Y8Ru2CoNi (P422)

Y8Ru2CoNi was built from Sc4RuCo (I422; itself a constructed crystal) by replacing Sc by Y, then replacing 50% of the Co by Ni in an ordered pattern.

Method
We optimised the atoms and lattice with plane-wave r2SCAN in our DFT code, keeping the symmetry. For comparison we relaxed it with the hybrid HSE06 (our DFT code), PBEsol (our DFT code) and the machine-learned potential MACE-MPA-0.

Computing times, on virtual CPUs of a shared AMD EPYC server
Method | k-points | One run
r2SCAN (our DFT code) | 6×5×5 | 1.8 min on 1 CPU
PBEsol (our DFT code) | 6×5×5 | 57 s on 1 CPU
MS0 (VASP) | 6×5×5 | not given
r2SCAN+rVV10 (our DFT code) | 6×5×5 | 72 s on 1 CPU
HSE03 (our DFT code) | 6×5×5 | 70 s on 8 CPUs
HSE06 (our DFT code) | 6×5×5 | 78 s on 8 CPUs
MACE-MPA-0 | n/a | under 1 s on 1 CPU
One run is the wall time to compute the 12-atom cell from scratch, at fixed geometry with those k-points, plus any analysis of its bands, orbitals and charges, which differs between methods.

The properties listed below are for a state with no moment on Co or Ni. HSE06 tends to make a metal's bands too wide and its moments too large, so a GGA is often nearer to measurement. The density of states is a broadened average over interpolated bands, and can be 20% or more from the value at the Fermi level itself.

Structure
The crystal is tetragonal (P422). Its primitive cell in extended XYZ format, in Å:
12
Lattice="0 0 6.2173 -6.8149 0 0 0 -6.8149 0" pbc="T T T"
Y -5.56 -2.185 1.568
Y -2.185 -5.56 4.649
Y -4.63 -5.56 1.568
Y -1.255 -2.185 4.649
Y -1.255 -4.63 1.568
Y -4.63 -1.255 4.649
Y -2.185 -1.255 1.568
Y -5.56 -4.63 4.649
Ni 0 0 0
Co -3.407 -3.407 3.109
Ru 0 0 3.109
Ru -3.407 -3.407 0

Stability
At 0 K, r2SCAN finds no imaginary vibration at the zone centre, though the hybrid HSE03 in our DFT code finds a vibration that is very soft or unstable.

Properties
Property | r2SCAN | HSE06 | PBEsol | MACE-MPA-0
Formation energy (eV/atom) | −0.206 | −0.220 | −0.216 | −0.242
Volume per atom (Å³) | 24.06 | 24.08 | 23.04 | 24.00
Bulk modulus (GPa) | n/a | n/a | 74 | 59
Density of states within 0.4 eV of E_F (states/eV per atom) | 1.00 | 0.82 | 1.08 | n/a
Shear modulus (GPa) | n/a | n/a | 11 | 19

It has no band gap in r2SCAN. It has none in HSE03 or HSE06 either.